Relaxed structures from a DFT study of Si at the (20-21)[1-210] symmetric tilt grain boundary in hcp Ru

They can include metastable forms and reference structures, such as a clean host or a free molecule. Learned potentials proposed many of the starting structures, and made any amorphous part.

A periodic cell (Ru132Si), relaxed in r2SCAN with the first 18 atoms held:
133
Lattice="8.1123 0 0 -4.0562 8.8405 0 0 0 25.0707" pbc="T T T"
Ru 1.352 1.648 0
Ru 4.056 1.648 0
Ru 6.76 1.648 0
Ru -1.352 8.221 0
Ru 1.352 8.221 0
Ru 4.056 8.221 0
Ru -1.352 4.112 1.175
Ru 1.352 4.112 1.175
Ru 4.056 4.112 1.175
Ru -2.704 6.351 1.331
Ru 0 6.351 1.331
Ru 2.704 6.351 1.331
Ru -2.704 6.351 23.74
Ru 0 6.351 23.74
Ru 2.704 6.351 23.74
Ru -1.352 4.112 23.895
Ru 1.352 4.112 23.895
Ru 4.056 4.112 23.895
Ru 1.349 0.002 2.197
Ru 4.054 0.001 2.197
Ru 6.757 0.001 2.197
Ru 0 2.244 2.355
Ru 2.704 2.244 2.355
Ru 5.408 2.245 2.357
Ru -0.001 4.712 3.376
Ru 2.703 4.711 3.377
Ru 5.407 4.711 3.377
Ru -1.352 6.992 3.507
Ru 1.351 6.991 3.51
Ru 4.055 6.991 3.507
Ru -0.002 0.61 4.465
Ru 2.701 0.61 4.465
Ru 5.405 0.608 4.465
Ru 1.352 2.861 4.642
Ru 4.056 2.858 4.638
Ru 6.761 2.858 4.638
Ru -1.356 5.349 5.592
Ru 1.349 5.349 5.599
Ru 4.052 5.349 5.592
Ru -2.705 7.609 5.782
Ru 0 7.606 5.786
Ru 2.704 7.606 5.786
Ru 1.348 1.23 6.708
Ru 4.052 1.222 6.704
Ru 6.757 1.222 6.705
Ru 0.002 3.485 6.886
Ru 2.703 3.485 6.886
Ru 5.409 3.482 6.877
Ru -2.707 5.982 7.834
Ru 0 5.975 7.858
Ru 2.699 5.975 7.858
Ru -1.355 8.23 8.027
Ru 1.352 8.229 8.035
Ru 4.059 8.23 8.028
Ru -0.006 1.842 8.982
Ru 2.704 1.842 8.982
Ru 5.406 1.839 8.976
Ru -1.382 4.112 9.082
Ru 1.351 4.121 9.12
Ru 4.084 4.111 9.082
Ru -1.377 6.588 10.116
Ru 1.35 6.615 10.117
Ru 4.075 6.588 10.116
Ru 1.351 0.009 10.301
Ru -0.01 8.829 10.297
Ru 2.713 8.829 10.297
Ru 1.347 2.476 11.166
Ru 4.076 2.454 11.18
Ru 6.731 2.454 11.18
Ru -0.112 4.64 11.255
Ru 2.813 4.639 11.255
Ru 5.406 4.725 11.345
Ru 5.405 0.633 12.536
Ru 0.044 0.709 12.536
Ru 2.659 0.708 12.536
Si 1.351 5.758 12.533
Ru -2.708 7.218 12.533
Ru -0.186 7.312 12.535
Ru 2.883 7.315 12.537
Ru 5.407 4.73 13.725
Ru -0.11 4.646 13.82
Ru 2.813 4.648 13.82
Ru 1.35 2.48 13.903
Ru 4.077 2.458 13.887
Ru 6.734 2.458 13.888
Ru 1.351 0.014 14.77
Ru -0.01 8.834 14.774
Ru 2.713 8.834 14.774
Ru -1.375 6.594 14.957
Ru 1.351 6.621 14.954
Ru 4.077 6.594 14.956
Ru -1.382 4.116 15.989
Ru 1.352 4.125 15.952
Ru 4.084 4.115 15.989
Ru -0.004 1.847 16.087
Ru 2.706 1.847 16.087
Ru 5.407 1.843 16.092
Ru -1.356 8.235 17.045
Ru 1.351 8.234 17.036
Ru 4.059 8.235 17.045
Ru -2.706 5.986 17.238
Ru 0 5.98 17.213
Ru 2.7 5.981 17.213
Ru 0.003 3.49 18.185
Ru 2.704 3.49 18.185
Ru 5.41 3.487 18.194
Ru 1.35 1.234 18.363
Ru 4.054 1.227 18.366
Ru 6.758 1.227 18.366
Ru -2.704 7.614 19.29
Ru 0.001 7.61 19.285
Ru 2.705 7.611 19.285
Ru -1.355 5.354 19.479
Ru 1.35 5.354 19.472
Ru 4.054 5.353 19.479
Ru 1.353 2.864 20.429
Ru 4.057 2.861 20.433
Ru 6.761 2.861 20.433
Ru -0.001 0.614 20.605
Ru 2.703 0.613 20.605
Ru 5.408 0.612 20.606
Ru -1.352 6.995 21.565
Ru 1.351 6.995 21.562
Ru 4.055 6.995 21.564
Ru 0 4.715 21.693
Ru 2.703 4.714 21.694
Ru 5.407 4.714 21.693
Ru 0 2.246 22.715
Ru 2.704 2.246 22.715
Ru 5.408 2.247 22.714
Ru 1.35 0.004 22.874
Ru 4.055 0.003 22.874
Ru 6.758 0.003 22.874

A slab (Ru131Si), relaxed in r2SCAN with the first 18 atoms held:
132
Lattice="8.1123 0 0 -4.0562 8.8405 0 0 0 36.81" pbc="T T F"
Ru -2.703 6.355 17.641
Ru 0.001 6.355 17.641
Ru 2.705 6.355 17.641
Ru -1.351 4.115 17.792
Ru 1.353 4.115 17.792
Ru 4.057 4.115 17.792
Ru 1.353 1.653 18.969
Ru 4.057 1.653 18.969
Ru 6.761 1.653 18.969
Ru -1.351 8.226 18.97
Ru 1.353 8.226 18.97
Ru 4.057 8.226 18.97
Ru -1.351 4.113 20.148
Ru 1.353 4.113 20.148
Ru 4.057 4.113 20.148
Ru -2.703 6.352 20.296
Ru 0.001 6.352 20.296
Ru 2.705 6.352 20.296
Ru 0.001 0.596 6.502
Ru 2.705 0.597 6.502
Ru 5.409 0.596 6.502
Ru -2.706 7.224 6.694
Ru -0.002 7.224 6.694
Ru 2.702 7.224 6.694
Ru 0.002 4.715 7.568
Ru 2.706 4.715 7.568
Ru 5.41 4.715 7.568
Ru 1.355 2.493 7.722
Ru 4.059 2.493 7.722
Ru 6.763 2.493 7.722
Ru -2.704 8.826 8.64
Ru 0 8.826 8.64
Ru 2.704 8.826 8.64
Ru -1.354 6.585 8.838
Ru 1.351 6.585 8.838
Ru 4.055 6.585 8.838
Ru -1.352 4.136 9.763
Ru 1.353 4.136 9.763
Ru 4.057 4.136 9.763
Ru 0 1.866 9.946
Ru 2.704 1.866 9.946
Ru 5.408 1.866 9.946
Ru -1.351 8.227 10.924
Ru 1.353 8.227 10.924
Ru 4.057 8.227 10.924
Ru -2.704 5.962 11.106
Ru 0 5.962 11.106
Ru 2.704 5.962 11.106
Ru 0.001 3.49 12.049
Ru 2.705 3.49 12.049
Ru 5.41 3.49 12.049
Ru 1.351 1.235 12.228
Ru 4.055 1.235 12.228
Ru 6.759 1.235 12.228
Ru -2.703 7.614 13.177
Ru 0.001 7.614 13.177
Ru 2.705 7.614 13.176
Ru -1.354 5.352 13.356
Ru 1.35 5.352 13.356
Ru 4.054 5.352 13.356
Ru 1.353 2.867 14.298
Ru 4.057 2.867 14.298
Ru 6.761 2.867 14.298
Ru 0 0.617 14.487
Ru 2.704 0.617 14.487
Ru 5.408 0.617 14.487
Ru -1.352 6.998 15.449
Ru 1.352 6.998 15.449
Ru 4.056 6.999 15.449
Ru 0.001 4.715 15.584
Ru 2.705 4.715 15.584
Ru 5.409 4.715 15.584
Ru 0 2.252 16.597
Ru 2.704 2.251 16.598
Ru 5.408 2.251 16.598
Ru 1.351 0.008 16.763
Ru 4.055 0.007 16.763
Ru 6.759 0.008 16.763
Ru 1.351 0.004 21.172
Ru 4.055 0.004 21.17
Ru 6.76 0.004 21.172
Ru 0 2.249 21.342
Ru 2.704 2.248 21.34
Ru 5.409 2.248 21.34
Ru 0.001 4.716 22.356
Ru 2.705 4.719 22.358
Ru 5.408 4.719 22.358
Ru -1.352 6.995 22.491
Ru 1.353 6.995 22.491
Ru 4.057 6.996 22.493
Ru 0 0.61 23.45
Ru 2.706 0.609 23.453
Ru 5.405 0.609 23.453
Ru 1.358 2.862 23.621
Ru 4.057 2.864 23.63
Ru 6.758 2.862 23.622
Ru 4.055 5.348 24.59
Ru -1.355 5.352 24.585
Ru 1.351 5.352 24.584
Ru -2.705 7.606 24.77
Ru 0.001 7.603 24.773
Ru 2.707 7.606 24.77
Ru 1.352 1.229 25.692
Ru 4.055 1.227 25.697
Ru 6.759 1.23 25.692
Ru 0.001 3.495 25.879
Ru 2.706 3.495 25.88
Ru 5.408 3.494 25.879
Ru -2.701 5.973 26.878
Ru -0.001 5.976 26.868
Ru 2.7 5.974 26.878
Ru -1.353 8.248 27.044
Ru 1.354 8.246 27.045
Ru 4.057 8.255 27.048
Ru 0 1.852 27.944
Ru 2.698 1.853 27.978
Ru 5.412 1.852 27.978
Ru -1.348 4.08 28.108
Ru 1.349 4.082 28.108
Ru 4.058 4.09 28.185
Ru -1.346 6.585 29.111
Ru 1.344 6.587 29.113
Ru 4.054 6.611 29.102
Ru -2.697 8.824 29.24
Ru 0.002 8.813 29.242
Ru 2.699 8.823 29.238
Ru 1.292 2.513 30.123
Ru 4.053 2.459 30.117
Ru 6.816 2.51 30.123
Si 0 4.714 30.159
Ru 2.757 4.673 30.32
Ru 5.358 4.672 30.32

A slab (Ru132Si), relaxed in r2SCAN with the first 18 atoms held:
133
Lattice="8.1123 0 0 -4.0562 8.8405 0 0 0 36.81" pbc="T T F"
Ru -2.703 6.355 17.641
Ru 0.001 6.355 17.641
Ru 2.705 6.355 17.641
Ru -1.351 4.115 17.792
Ru 1.353 4.115 17.792
Ru 4.057 4.115 17.792
Ru 1.353 1.653 18.969
Ru 4.057 1.653 18.969
Ru 6.761 1.653 18.969
Ru -1.351 8.226 18.97
Ru 1.353 8.226 18.97
Ru 4.057 8.226 18.97
Ru -1.351 4.113 20.148
Ru 1.353 4.113 20.148
Ru 4.057 4.113 20.148
Ru -2.703 6.352 20.296
Ru 0.001 6.352 20.296
Ru 2.705 6.352 20.296
Si 4.059 5.553 5.778
Ru 0.002 0.619 6.496
Ru 2.72 0.624 6.497
Ru 5.397 0.622 6.497
Ru -2.635 7.255 6.639
Ru 2.635 7.253 6.64
Ru 0 7.239 6.699
Ru 2.687 4.673 7.537
Ru 5.431 4.673 7.536
Ru 0.004 4.704 7.584
Ru 1.35 2.477 7.73
Ru 4.058 2.46 7.74
Ru 6.768 2.478 7.731
Ru 0.002 8.827 8.646
Ru -2.703 8.834 8.654
Ru 2.706 8.832 8.653
Ru -1.36 6.584 8.827
Ru 1.361 6.584 8.828
Ru 4.057 6.579 8.81
Ru -1.335 4.135 9.789
Ru 1.339 4.136 9.788
Ru 4.058 4.131 9.753
Ru 0.001 1.856 9.95
Ru 2.703 1.862 9.953
Ru 5.413 1.862 9.952
Ru -1.35 8.222 10.924
Ru 1.354 8.221 10.923
Ru 4.058 8.215 10.912
Ru -2.706 5.954 11.096
Ru 0.001 5.965 11.111
Ru 2.708 5.955 11.096
Ru 0.002 3.491 12.042
Ru 2.711 3.487 12.05
Ru 5.406 3.488 12.051
Ru 1.349 1.23 12.229
Ru 4.056 1.232 12.23
Ru 6.763 1.23 12.229
Ru -2.703 7.609 13.174
Ru 0.002 7.61 13.175
Ru 2.707 7.609 13.174
Ru -1.354 5.35 13.357
Ru 1.352 5.349 13.356
Ru 4.055 5.351 13.357
Ru 1.353 2.863 14.301
Ru 4.058 2.864 14.3
Ru 6.762 2.863 14.301
Ru 0.001 0.613 14.487
Ru 2.704 0.613 14.487
Ru 5.409 0.613 14.487
Ru -1.353 6.996 15.45
Ru 1.353 6.996 15.449
Ru 4.056 6.996 15.45
Ru 0.001 4.713 15.582
Ru 2.705 4.714 15.583
Ru 5.409 4.713 15.583
Ru 2.705 2.249 16.599
Ru 5.409 2.249 16.598
Ru 0.001 2.25 16.598
Ru 1.351 0.006 16.763
Ru 4.055 0.006 16.762
Ru 6.759 0.006 16.763
Ru 1.351 0.004 21.171
Ru 4.055 0.005 21.171
Ru 6.759 0.004 21.171
Ru 0 2.249 21.342
Ru 2.704 2.249 21.343
Ru 5.408 2.249 21.342
Ru 0 4.718 22.355
Ru 2.705 4.718 22.356
Ru 5.408 4.718 22.356
Ru -1.352 6.997 22.491
Ru 1.352 6.997 22.491
Ru 4.056 6.997 22.491
Ru -0.001 0.612 23.451
Ru 2.703 0.612 23.451
Ru 5.407 0.612 23.451
Ru 1.353 2.864 23.625
Ru 4.057 2.864 23.625
Ru 6.761 2.864 23.625
Ru 4.055 5.35 24.586
Ru -1.353 5.35 24.586
Ru 1.351 5.35 24.586
Ru -2.703 7.605 24.767
Ru 0.001 7.604 24.767
Ru 2.705 7.605 24.767
Ru 1.351 1.23 25.695
Ru 4.055 1.23 25.695
Ru 6.759 1.23 25.695
Ru 0 3.495 25.879
Ru 2.704 3.495 25.879
Ru 5.408 3.495 25.88
Ru -2.704 5.971 26.866
Ru 0 5.971 26.866
Ru 2.704 5.971 26.866
Ru -1.352 8.243 27.044
Ru 1.352 8.243 27.045
Ru 4.056 8.243 27.044
Ru -0.002 1.855 27.966
Ru 2.702 1.855 27.967
Ru 5.407 1.855 27.967
Ru -1.352 4.095 28.168
Ru 1.352 4.095 28.167
Ru 4.056 4.095 28.168
Ru -1.349 6.603 29.09
Ru 1.356 6.603 29.09
Ru 4.06 6.603 29.089
Ru -2.702 8.825 29.237
Ru 0.002 8.825 29.237
Ru 2.706 8.825 29.237
Ru 1.35 2.49 30.112
Ru 4.054 2.49 30.112
Ru 6.758 2.49 30.112
Ru 0 4.703 30.304
Ru 2.704 4.703 30.304
Ru 5.408 4.703 30.304

A slab (Ru131Si), relaxed in r2SCAN with the first 18 atoms held:
132
Lattice="8.1123 0 0 -4.0562 8.8405 0 0 0 36.81" pbc="T T F"
Ru -2.703 6.355 17.641
Ru 0.001 6.355 17.641
Ru 2.705 6.355 17.641
Ru -1.351 4.115 17.792
Ru 1.353 4.115 17.792
Ru 4.057 4.115 17.792
Ru 1.353 1.653 18.969
Ru 4.057 1.653 18.969
Ru 6.761 1.653 18.969
Ru -1.351 8.226 18.97
Ru 1.353 8.226 18.97
Ru 4.057 8.226 18.97
Ru -1.351 4.113 20.148
Ru 1.353 4.113 20.148
Ru 4.057 4.113 20.148
Ru -2.703 6.352 20.296
Ru 0.001 6.352 20.296
Ru 2.705 6.352 20.296
Ru 0.001 0.596 6.503
Ru 2.705 0.596 6.503
Ru 5.409 0.596 6.503
Ru -2.706 7.223 6.695
Ru -0.002 7.223 6.695
Ru 2.703 7.223 6.695
Ru 0.002 4.714 7.569
Ru 2.707 4.714 7.569
Ru 5.411 4.714 7.569
Ru 1.356 2.493 7.722
Ru 4.06 2.493 7.722
Ru 6.764 2.493 7.722
Ru -2.704 8.825 8.64
Ru 0 8.825 8.641
Ru 2.704 8.825 8.641
Ru -1.353 6.584 8.839
Ru 1.351 6.584 8.839
Ru 4.055 6.584 8.839
Ru -1.351 4.135 9.764
Ru 1.353 4.135 9.764
Ru 4.057 4.135 9.764
Ru 0 1.865 9.947
Ru 2.704 1.865 9.947
Ru 5.409 1.865 9.947
Ru -1.351 8.227 10.925
Ru 1.353 8.227 10.925
Ru 4.057 8.227 10.925
Ru -2.704 5.961 11.106
Ru 0 5.961 11.106
Ru 2.704 5.961 11.106
Ru 0.002 3.489 12.049
Ru 2.706 3.489 12.049
Ru 5.41 3.489 12.049
Ru 1.351 1.235 12.228
Ru 4.055 1.235 12.228
Ru 6.759 1.235 12.228
Ru -2.703 7.613 13.176
Ru 0.001 7.613 13.176
Ru 2.705 7.613 13.176
Ru -1.354 5.352 13.357
Ru 1.35 5.352 13.357
Ru 4.054 5.352 13.357
Ru 1.353 2.867 14.298
Ru 4.057 2.866 14.298
Ru 6.761 2.866 14.298
Ru 0 0.616 14.487
Ru 2.704 0.616 14.487
Ru 5.408 0.617 14.487
Ru -1.352 6.998 15.449
Ru 1.352 6.998 15.45
Ru 4.056 6.998 15.449
Ru 0 4.715 15.584
Ru 2.705 4.715 15.584
Ru 5.409 4.715 15.583
Ru 0 2.251 16.598
Ru 2.704 2.251 16.598
Ru 5.408 2.251 16.598
Ru 1.351 0.008 16.762
Ru 4.055 0.007 16.762
Ru 6.76 0.008 16.763
Ru 1.351 0.004 21.171
Ru 4.052 0.004 21.173
Ru 6.762 0.005 21.173
Ru 0.001 2.249 21.339
Ru 2.703 2.249 21.339
Ru 5.408 2.247 21.342
Ru 0 4.717 22.356
Ru 2.705 4.717 22.356
Ru 5.409 4.715 22.355
Ru -1.353 6.996 22.491
Ru 1.353 6.999 22.491
Ru 4.058 6.996 22.491
Ru -0.002 0.609 23.447
Ru 2.705 0.61 23.446
Ru 5.408 0.611 23.454
Ru 1.354 2.863 23.626
Ru 4.059 2.861 23.626
Ru 6.76 2.86 23.626
Ru -1.354 5.352 24.588
Ru 1.351 5.357 24.588
Ru 4.055 5.352 24.588
Ru -2.703 7.61 24.77
Ru -0.002 7.61 24.771
Ru 2.708 7.609 24.771
Ru 1.351 1.227 25.707
Ru 4.048 1.233 25.7
Ru 6.767 1.233 25.7
Ru 0.001 3.496 25.869
Ru 2.704 3.496 25.868
Ru 5.409 3.491 25.875
Ru -2.704 5.962 26.882
Ru -0.011 5.979 26.86
Ru 2.716 5.979 26.86
Ru 1.353 8.232 27.046
Ru -1.356 8.235 27.063
Ru 4.061 8.234 27.064
Ru -0.013 1.858 27.935
Ru 2.716 1.858 27.933
Ru 5.407 1.848 27.976
Ru 1.352 4.13 28.129
Ru -1.353 4.088 28.16
Ru 4.057 4.087 28.159
Ru -1.369 6.59 29.113
Ru 1.352 6.561 29.101
Ru 4.074 6.59 29.115
Ru 0.016 8.799 29.235
Ru 2.691 8.796 29.235
Ru 1.355 0.033 29.279
Si 1.346 2.494 30.071
Ru 4.038 2.452 30.113
Ru 6.772 2.451 30.114
Ru 5.409 4.634 30.308
Ru -0.013 4.692 30.288
Ru 2.716 4.691 30.286
